Relaxed structures from a DFT study of As on W's site at the top of the slip by 1/2[11-1] on (112) in W (Im-3m)

They can include metastable forms and reference structures, such as a clean host or a free molecule. Learned potentials proposed many of the starting structures, and made any amorphous part.

A guest at one site (AsW101), relaxed in r2SCAN with the slip held:
102
Lattice="0 -8.9631 0 8.2331 4.4815 0 0.6495 -2.2408 22.1807" pbc="T T T"
W 0.915 -6.722 0.551
W 3.658 -6.722 0.552
W 0.915 -2.241 0.55
W 3.658 -2.241 0.552
W 6.403 -2.241 0.55
W 6.405 2.242 0.551
W 1.828 -4.481 1.848
W 4.575 -4.482 1.848
W 7.318 -4.482 1.848
W 1.83 -0.001 1.849
W 4.574 0 1.846
W 7.318 0 1.847
W 2.745 -6.722 3.143
W 2.745 -2.241 3.143
W 5.488 -2.239 3.144
W 8.233 -2.24 3.141
W 5.488 2.239 3.144
W 8.232 2.24 3.142
W 0.918 -8.963 4.438
W 0.915 -4.482 4.443
W 3.656 -4.482 4.437
W 6.405 -4.482 4.443
W 3.658 0.001 4.437
W 6.404 0 4.439
W 1.829 -6.722 5.74
W 4.573 -6.725 5.734
W 1.829 -2.241 5.739
W 4.573 -2.238 5.733
W 7.32 -2.24 5.728
W 7.319 2.24 5.728
W 2.749 -4.481 7.019
W 5.475 -4.481 7.009
W 8.221 -4.481 7.008
W 2.75 -0.001 7.037
W 5.497 -0.001 7.013
W 8.239 0 7.019
W 0.921 -6.728 8.323
W 3.661 -6.719 8.329
W 0.917 -2.235 8.323
W 3.657 -2.244 8.327
W 6.399 -2.247 8.309
W 6.399 2.247 8.31
As 1.795 -8.964 9.506
W 1.857 -4.483 9.596
W 4.594 -4.479 9.606
W 7.275 -4.479 9.589
W 4.637 -0.001 9.585
W 7.285 -0.001 9.597
W 1.541 -6.776 11.053
W 4.327 -6.689 11.115
W 4.331 -2.272 11.115
W 1.543 -2.191 11.052
W 7.052 -2.241 11.098
W 7.058 2.242 11.098
W 2.48 -8.964 12.314
W 2.478 -4.482 12.369
W 5.226 -4.481 12.397
W 7.945 -4.482 12.421
W 5.215 0.001 12.36
W 7.996 0 12.368
W 0.654 -6.724 13.667
W 3.39 -6.722 13.673
W 6.137 -6.73 13.686
W 0.654 -2.239 13.667
W 3.391 -2.241 13.674
W 6.137 -2.233 13.687
W 1.565 -8.963 14.949
W 4.299 0 14.941
W 1.567 -4.481 14.951
W 4.309 -4.482 14.961
W 7.054 -4.481 14.969
W 7.058 0 14.951
W 2.478 -6.722 16.248
W 2.479 -2.242 16.248
W 5.223 -6.725 16.253
W 5.223 -2.238 16.253
W 7.969 -2.239 16.255
W 7.969 2.239 16.255
W 0.651 -8.963 17.547
W 3.394 -8.963 17.547
W 0.65 -4.481 17.547
W 3.393 -4.481 17.548
W 6.137 0 17.545
W 6.139 -4.482 17.552
W 1.564 -6.723 18.844
W 4.308 -6.723 18.844
W 7.054 -6.722 18.845
W 1.564 -2.24 18.843
W 4.308 -2.24 18.844
W 7.054 -2.241 18.845
W 2.479 -8.963 20.139
W 2.479 -4.482 20.14
W 5.222 -4.482 20.139
W 7.968 -4.482 20.141
W 5.224 0.001 20.139
W 7.967 0.001 20.139
W 0.65 -6.722 21.436
W 3.394 -6.722 21.436
W 6.137 -6.723 21.436
W 0.651 -2.24 21.436
W 3.394 -2.24 21.435
W 6.137 -2.241 21.436

A guest at one site (AsW101), relaxed in r2SCAN with the slip held:
102
Lattice="0 -8.9631 0 8.2331 4.4815 0 0.6495 -2.2408 22.1807" pbc="T T T"
W 3.66 -6.722 0.549
W 0.916 -6.723 0.553
W 0.913 -2.24 0.551
W 3.66 -2.241 0.55
W 6.402 -2.241 0.55
W 6.404 2.242 0.552
W 1.83 -4.482 1.846
W 4.573 -4.483 1.844
W 7.319 -4.482 1.843
W 1.83 0 1.846
W 4.573 0.002 1.845
W 7.319 0.001 1.843
W 2.741 -6.722 3.146
W 2.742 -2.241 3.136
W 5.494 -2.24 3.146
W 8.232 -2.24 3.136
W 5.489 2.241 3.141
W 8.234 2.241 3.142
W 0.914 -8.964 4.438
W 0.913 -4.481 4.439
W 3.662 -4.479 4.427
W 6.401 -4.482 4.428
W 3.663 -0.002 4.427
W 6.402 0.001 4.428
W 1.833 -6.723 5.728
W 4.579 -6.722 5.726
W 1.838 -2.24 5.723
W 4.56 -2.24 5.726
W 7.316 -2.242 5.73
W 7.318 2.241 5.728
W 2.749 -4.485 7.005
W 5.49 -4.474 7.003
W 8.226 -4.484 7.006
W 2.75 0.002 7.004
W 5.491 -0.007 7.004
W 8.227 0.003 7.006
As 0.944 -6.721 8.338
W 3.696 -6.723 8.301
W 0.907 -2.24 8.299
W 3.663 -2.243 8.311
W 6.356 -2.24 8.309
W 6.389 2.241 8.304
W 1.85 -8.991 9.585
W 1.842 -4.455 9.586
W 4.569 -4.482 9.602
W 7.307 -4.471 9.584
W 4.57 -0.001 9.601
W 7.307 -0.007 9.585
W 1.58 -6.721 11.051
W 4.292 -6.725 11.107
W 1.581 -2.242 11.096
W 4.318 -2.24 11.097
W 7.009 -2.237 11.133
W 7.073 2.239 11.076
W 2.474 -8.959 12.373
W 2.478 -4.487 12.373
W 5.224 -4.489 12.388
W 7.971 -4.48 12.381
W 5.224 0.007 12.389
W 7.97 0 12.383
W 0.652 -6.722 13.666
W 3.388 -6.722 13.671
W 6.141 -6.722 13.677
W 0.651 -2.242 13.681
W 3.393 -2.241 13.681
W 6.138 -2.241 13.683
W 1.564 -8.961 14.961
W 1.564 -4.483 14.962
W 4.308 -4.481 14.962
W 7.055 -4.482 14.963
W 4.307 0.001 14.962
W 7.054 0 14.964
W 2.478 -6.721 16.252
W 5.224 -6.722 16.253
W 2.48 -2.24 16.253
W 5.223 -2.242 16.257
W 7.967 -2.241 16.256
W 7.968 2.24 16.256
W 0.65 -8.963 17.551
W 3.394 -8.963 17.552
W 0.649 -4.481 17.551
W 3.394 -4.482 17.552
W 6.138 -4.482 17.552
W 6.138 0.001 17.551
W 1.565 -6.722 18.845
W 4.308 -6.722 18.846
W 7.052 -6.722 18.845
W 1.565 -2.241 18.845
W 4.309 -2.241 18.845
W 7.054 -2.24 18.846
W 2.478 -8.963 20.14
W 2.479 -4.481 20.142
W 5.223 -4.482 20.141
W 7.969 -4.481 20.142
W 5.223 0 20.142
W 7.968 0 20.141
W 0.649 -6.723 21.437
W 3.393 -6.722 21.435
W 6.14 -6.722 21.434
W 0.65 -2.24 21.436
W 3.394 -2.242 21.435
W 6.138 -2.241 21.435

A guest at one site (AsW101), relaxed in r2SCAN with the slip held:
102
Lattice="0 -8.9631 0 8.2331 4.4815 0 0.6495 -2.2408 22.1807" pbc="T T T"
W 0.916 -6.722 0.549
W 0.916 -2.241 0.549
W 3.661 -6.722 0.553
W 3.66 -2.241 0.552
W 6.401 -2.239 0.551
W 6.402 2.238 0.551
W 1.83 -4.481 1.846
W 4.574 -4.482 1.843
W 1.827 0 1.837
W 7.319 0 1.849
W 7.323 -4.481 1.852
W 4.571 0 1.854
W 2.744 -6.721 3.14
W 2.744 -2.243 3.14
W 5.494 -2.245 3.134
W 8.229 -2.241 3.13
W 5.494 2.245 3.134
W 8.229 2.242 3.13
W 0.912 -8.964 4.439
W 0.916 -4.481 4.437
W 3.667 -4.482 4.43
W 6.389 -4.481 4.437
W 3.666 0 4.411
W 6.406 0 4.435
W 1.82 -6.699 5.713
W 4.577 -6.724 5.731
W 1.823 -2.263 5.713
W 4.577 -2.241 5.729
W 7.324 -2.243 5.724
W 7.323 2.243 5.724
W 2.747 -4.481 7.013
W 5.499 -4.481 7.007
W 8.21 -4.482 6.997
As 2.747 0 6.996
W 5.508 0 7.007
W 8.223 -0.001 7.003
W 0.911 -6.709 8.294
W 3.67 -6.705 8.318
W 0.906 -2.255 8.295
W 3.671 -2.257 8.32
W 6.398 -2.231 8.309
W 6.399 2.231 8.31
W 1.829 -8.962 9.563
W 1.806 -4.483 9.602
W 4.595 -4.482 9.582
W 7.338 -4.478 9.59
W 4.558 -0.002 9.606
W 7.318 -0.001 9.592
W 1.565 -6.738 11.09
W 4.309 -6.71 11.098
W 4.309 -2.254 11.1
W 7.049 -2.252 11.103
W 1.573 -2.226 11.089
W 7.047 2.255 11.1
W 2.48 -8.964 12.366
W 2.474 -4.482 12.386
W 5.221 -4.482 12.39
W 7.966 -4.482 12.387
W 5.224 0.001 12.36
W 7.976 0 12.376
W 0.648 -6.725 13.681
W 3.394 -6.725 13.68
W 6.139 -6.724 13.684
W 0.649 -2.239 13.679
W 3.396 -2.237 13.681
W 6.138 -2.239 13.683
W 1.564 -8.963 14.963
W 1.566 -4.481 14.963
W 4.309 -4.482 14.966
W 7.053 -4.483 14.965
W 4.308 0 14.963
W 7.052 0.001 14.959
W 2.478 -6.722 16.257
W 5.224 -6.722 16.256
W 2.478 -2.242 16.257
W 5.224 -2.24 16.258
W 7.968 -2.24 16.258
W 7.969 2.24 16.259
W 0.65 -8.963 17.552
W 3.394 -8.962 17.55
W 0.649 -4.482 17.55
W 3.394 -4.482 17.552
W 6.138 -4.482 17.553
W 6.139 0 17.552
W 1.565 -6.723 18.847
W 4.309 -6.723 18.847
W 7.053 -6.723 18.847
W 1.565 -2.24 18.847
W 4.308 -2.24 18.845
W 7.052 -2.241 18.848
W 2.479 -8.964 20.143
W 2.479 -4.481 20.141
W 5.223 -4.482 20.141
W 7.968 -4.482 20.143
W 5.222 0.001 20.141
W 7.969 0.001 20.141
W 0.649 -6.722 21.437
W 3.393 -6.722 21.438
W 6.139 -6.722 21.438
W 0.647 -2.241 21.437
W 3.396 -2.241 21.44
W 6.139 -2.241 21.435

A guest at one site (AsW101), relaxed in r2SCAN with the slip held:
102
Lattice="0 -8.9631 0 8.2331 4.4815 0 0.6495 -2.2408 22.1807" pbc="T T T"
W 3.677 -6.723 0.547
W 0.914 -2.241 0.547
W 3.674 -2.241 0.545
W 6.386 -2.24 0.548
W 6.389 2.241 0.55
As 0.915 -6.722 0.555
W 1.839 -4.46 1.846
W 4.567 -4.485 1.843
W 7.315 -4.481 1.84
W 1.84 -0.022 1.845
W 4.567 0.003 1.843
W 7.315 0 1.841
W 2.747 -6.722 3.134
W 2.742 -2.24 3.127
W 5.485 -2.241 3.13
W 8.228 -2.24 3.148
W 5.505 2.241 3.13
W 8.226 2.24 3.136
W 0.915 -8.964 4.422
W 0.917 -4.48 4.422
W 3.662 -4.482 4.431
W 6.399 -4.485 4.429
W 3.662 0.001 4.431
W 6.4 0.003 4.429
W 1.832 -6.723 5.727
W 4.568 -6.722 5.711
W 1.83 -2.241 5.716
W 4.574 -2.24 5.714
W 7.32 -2.241 5.71
W 7.319 2.241 5.721
W 2.744 -4.481 7.001
W 5.49 -4.479 6.999
W 8.233 -4.48 6.998
W 2.744 -0.001 7.001
W 5.49 -0.002 7
W 8.233 -0.001 6.998
W 0.913 -6.722 8.294
W 3.663 -6.722 8.298
W 0.914 -2.241 8.299
W 3.658 -2.241 8.3
W 6.403 -2.241 8.303
W 6.404 2.24 8.297
W 1.83 -8.962 9.586
W 1.83 -4.481 9.588
W 4.572 -4.482 9.589
W 7.318 -4.482 9.591
W 4.576 -0.002 9.591
W 7.318 0.001 9.59
W 1.562 -6.721 11.097
W 4.305 -6.721 11.097
W 1.568 -2.241 11.097
W 4.312 -2.243 11.096
W 7.051 -2.24 11.099
W 7.054 2.24 11.096
W 2.48 -8.963 12.384
W 2.479 -4.481 12.388
W 5.224 -4.483 12.387
W 7.969 -4.482 12.388
W 5.221 0 12.389
W 7.969 0.001 12.389
W 0.649 -6.723 13.688
W 3.393 -6.721 13.686
W 6.138 -6.722 13.686
W 0.649 -2.24 13.686
W 3.394 -2.243 13.686
W 6.138 -2.241 13.687
W 1.568 -8.963 14.969
W 1.562 -4.481 14.969
W 4.309 -4.481 14.97
W 7.052 -4.481 14.969
W 4.309 0 14.965
W 7.052 0 14.968
W 2.48 -6.723 16.265
W 5.222 -6.724 16.263
W 2.479 -2.24 16.264
W 5.222 -2.239 16.264
W 7.969 -2.241 16.261
W 7.969 2.241 16.261
W 0.647 -8.963 17.549
W 3.391 -8.963 17.565
W 0.65 -4.481 17.561
W 3.392 -4.482 17.554
W 6.143 -4.482 17.564
W 6.14 0 17.561
W 4.313 -6.719 18.845
W 7.05 -6.722 18.844
W 4.313 -2.244 18.845
W 7.05 -2.241 18.844
W 1.563 -6.721 18.854
W 1.563 -2.243 18.854
W 2.483 -8.963 20.129
W 2.488 -4.482 20.14
W 5.208 -4.482 20.146
W 7.964 -4.481 20.139
W 5.227 0 20.145
W 7.971 0 20.151
W 0.641 -6.704 21.431
W 3.397 -6.723 21.436
W 6.144 -6.719 21.433
W 0.642 -2.259 21.43
W 3.397 -2.241 21.436
W 6.144 -2.244 21.432

A guest at one site (AsW101), relaxed in r2SCAN with the slip held:
102
Lattice="0 -8.9631 0 8.2331 4.4815 0 0.6495 -2.2408 22.1807" pbc="T T T"
W 3.653 -6.718 0.55
W 3.653 -2.245 0.55
W 6.4 -2.239 0.547
W 6.4 2.241 0.547
W 0.924 -6.742 0.552
W 0.923 -2.222 0.552
W 1.833 -4.482 1.842
W 4.591 -4.481 1.836
W 7.31 -4.482 1.842
W 1.827 0 1.832
W 4.57 0 1.837
W 7.313 0 1.853
W 2.747 -6.722 3.138
W 2.748 -2.241 3.138
W 5.485 -2.245 3.136
W 8.234 -2.242 3.129
W 5.484 2.244 3.137
W 8.235 2.243 3.129
W 0.915 -8.963 4.421
W 0.917 -4.481 4.433
W 3.654 -4.481 4.417
W 6.404 -4.482 4.427
W 3.658 0 4.42
W 6.407 0 4.416
W 1.829 -6.723 5.721
W 4.575 -6.724 5.719
W 1.829 -2.241 5.721
W 4.575 -2.239 5.719
W 7.318 -2.24 5.718
W 7.318 2.24 5.718
W 2.746 -4.482 6.998
W 5.488 -4.482 6.998
W 8.235 -4.482 6.999
W 2.746 0 7
W 5.488 0.001 7.003
W 8.229 0 6.998
W 0.915 -6.723 8.299
W 3.658 -6.722 8.303
W 0.916 -2.242 8.3
W 3.659 -2.242 8.301
W 6.404 -2.241 8.301
W 6.403 2.243 8.302
W 1.831 -8.965 9.589
W 1.827 -4.482 9.59
W 4.572 -4.48 9.59
W 7.319 -4.481 9.589
W 4.575 -0.001 9.588
W 7.319 0.001 9.592
W 1.563 -6.723 11.096
W 4.307 -6.721 11.1
W 1.563 -2.241 11.1
W 4.311 -2.243 11.098
W 7.056 -2.241 11.098
W 7.052 2.243 11.1
W 2.479 -8.965 12.386
W 2.479 -4.481 12.387
W 5.224 -4.48 12.387
W 7.967 -4.481 12.389
W 5.224 -0.001 12.385
W 7.968 0 12.389
W 0.654 -6.722 13.69
W 3.394 -6.723 13.686
W 6.137 -6.723 13.688
W 0.648 -2.24 13.689
W 3.394 -2.24 13.69
W 6.136 -2.24 13.69
W 1.565 -8.963 14.97
W 1.565 -4.482 14.97
W 4.307 -4.484 14.969
W 7.054 -4.481 14.967
W 4.307 0.002 14.969
W 7.054 0 14.967
W 2.476 -6.722 16.272
W 5.225 -6.722 16.268
W 2.478 -2.241 16.261
W 5.229 -2.241 16.271
W 7.965 -2.241 16.256
W 7.967 2.241 16.267
W 0.648 -8.966 17.56
W 3.398 -8.966 17.552
W 0.649 -4.48 17.56
W 3.398 -4.477 17.552
W 6.135 -4.481 17.551
W 6.135 -0.001 17.551
W 1.569 -6.723 18.836
W 1.572 -2.24 18.847
W 7.049 -2.24 18.847
W 4.313 -6.723 18.851
W 7.056 -6.723 18.857
W 4.292 -2.241 18.853
W 2.482 -8.963 20.141
W 2.482 -4.483 20.142
W 5.229 -4.477 20.138
W 7.959 -4.501 20.136
W 5.229 -0.004 20.139
W 7.958 0.02 20.136
As 0.649 -6.722 21.434
W 3.412 -6.723 21.433
W 6.123 -6.722 21.437
W 0.649 -2.241 21.434
W 3.409 -2.241 21.432
W 6.12 -2.24 21.436
